Relaxed surfaces of HfSiO4 (I41/amd)

Miller indices refer to the conventional cell with roughly a = 6.6 Å, c = 6.0 Å. A slab's termination, or an adsorbate's site, needn't be the most stable one. Unless it was free, the lattice is the bulk crystal's, which may come from another functional.

A (100) slab (8 Hf, 32 O and 8 Si atoms), relaxed in r2SCAN:
48
Lattice="5.9715 0 0 0 6.5821 0 0 0 27.3034" pbc="T T F"
O 0.501 1.646 7.547
O 5.471 4.937 7.547
O 4.112 0.461 8.593
Si 5.259 1.646 8.599
O 4.112 2.83 8.593
O 1.86 3.752 8.593
Si 0.713 4.937 8.599
O 1.86 6.121 8.593
Hf 2.174 1.646 8.769
Hf 3.798 4.937 8.769
O 0.269 1.646 9.946
O 5.702 4.937 9.946
O 2.63 1.646 10.796
O 3.342 4.937 10.796
O 4.797 0.427 12.006
Hf 0.725 1.646 12.004
Si 3.725 1.646 12.006
O 4.797 2.864 12.006
O 1.175 3.718 12.006
Si 2.246 4.937 12.006
Hf 5.246 4.937 12.004
O 1.175 6.155 12.006
O 2.658 1.646 13.223
O 3.314 4.937 13.223
O 0.328 1.646 14.08
O 5.644 4.937 14.08
O 4.161 0.427 15.297
Hf 2.26 1.646 15.299
Si 5.232 1.646 15.297
O 4.161 2.864 15.297
O 1.811 3.718 15.297
Si 0.74 4.937 15.297
Hf 3.711 4.937 15.299
O 1.811 6.155 15.297
O 0.356 1.646 16.508
O 5.616 4.937 16.508
O 2.717 1.646 17.358
O 3.255 4.937 17.358
Hf 0.812 1.646 18.535
Hf 5.16 4.937 18.535
O 4.845 0.461 18.711
Si 3.698 1.646 18.705
O 4.845 2.83 18.711
O 1.126 3.752 18.711
Si 2.273 4.937 18.705
O 1.126 6.121 18.711
O 2.485 1.646 19.757
O 3.487 4.937 19.757

A (310) slab (10 Hf, 40 O and 10 Si atoms), relaxed in r2SCAN:
60
Lattice="5.9715 0 0 -2.9857 10.4071 0 0 0 26.672" pbc="T T F"
O 2.386 9.74 7.539
O 2.031 0.389 8.054
Si -2.268 9.916 8.501
O 3.421 6.313 8.576
Hf 0.708 9.794 8.736
O -1.27 8.639 8.948
O 1.075 7.806 9.155
Si 2.226 6.684 9.574
O 2.457 3.235 9.665
Hf -0.886 6.746 9.736
O 2.736 10.342 9.807
O 1.079 5.578 9.959
O -1.152 4.698 10.25
O 3.311 0.104 10.626
Si 3.676 3.589 10.648
Hf 0.789 3.663 10.816
O 3.2 7.115 10.851
O 4.818 2.451 10.994
O 1.155 1.672 11.465
O -0.385 7.406 11.647
Si 2.236 0.509 11.79
Hf 5.242 0.522 11.757
O 2.722 4.051 11.921
O -1.822 9.754 12.17
O 1.781 8.945 12.396
O 0.356 4.314 12.722
Si 0.717 7.788 12.789
Hf 3.672 7.8 12.799
O 3.329 0.907 12.917
O 1.79 6.637 13.19
O 4.182 5.851 13.482
O 5.628 1.174 13.755
Si -0.717 4.701 13.883
Hf 2.3 4.689 13.873
O -0.356 8.174 13.95
O 4.19 3.543 14.276
O 1.822 2.734 14.502
O 3.249 8.437 14.751
Si 0.75 1.573 14.882
Hf 3.715 1.56 14.915
O 0.385 5.083 15.025
O 1.831 0.41 15.207
O 1.154 10.038 15.678
O 2.772 5.373 15.821
Hf -0.789 8.826 15.856
O -0.325 1.977 16.046
Si 2.296 8.899 16.024
O 1.152 7.791 16.422
O -1.079 6.91 16.713
O 3.236 2.147 16.865
Hf 0.886 5.743 16.936
O -2.457 9.253 17.007
Si 3.745 5.804 17.098
O -1.075 4.682 17.517
O 1.27 3.85 17.724
Hf -0.708 2.695 17.936
O 2.55 6.175 18.096
Si 2.268 2.573 18.171
O 0.955 1.692 18.619
O 3.585 2.749 19.133

A (110) slab (6 Hf, 24 O and 6 Si atoms), relaxed in r2SCAN:
36
Lattice="5.5296 0 0 -2.3053 5.0261 0 0 0 28.354" pbc="T T F"
O 0.772 0.174 7.428
O 3.605 2.34 7.428
Si -1.729 3.77 8.21
Hf 2.188 1.257 8.462
O 2.455 3.462 9.166
O -0.383 4.077 9.166
O 3.631 0.825 9.854
O 0.746 1.688 9.854
Si -0.576 1.257 10.704
Hf 1.036 3.77 10.676
O -0.718 2.621 11.557
O 2.79 4.918 11.557
O 2.052 2.623 12.145
O 0.02 4.916 12.145
Si 2.188 1.257 13.011
Hf -1.729 3.77 13.015
O 0.886 0.817 13.874
O 3.491 1.696 13.874
O -0.266 3.33 14.48
O 2.338 4.209 14.48
Hf -0.576 1.257 15.339
Si 1.036 3.77 15.343
O 3.205 0.11 16.209
O 1.172 2.403 16.209
O 0.434 0.108 16.797
O 3.942 2.405 16.797
Si -1.729 3.77 17.65
Hf 2.188 1.257 17.678
O 2.478 3.338 18.5
O -0.407 4.201 18.5
O 3.608 0.949 19.188
O 0.769 1.564 19.188
Hf 1.036 3.77 19.892
Si -0.576 1.257 20.144
O -0.381 2.687 20.926
O 2.452 4.853 20.926
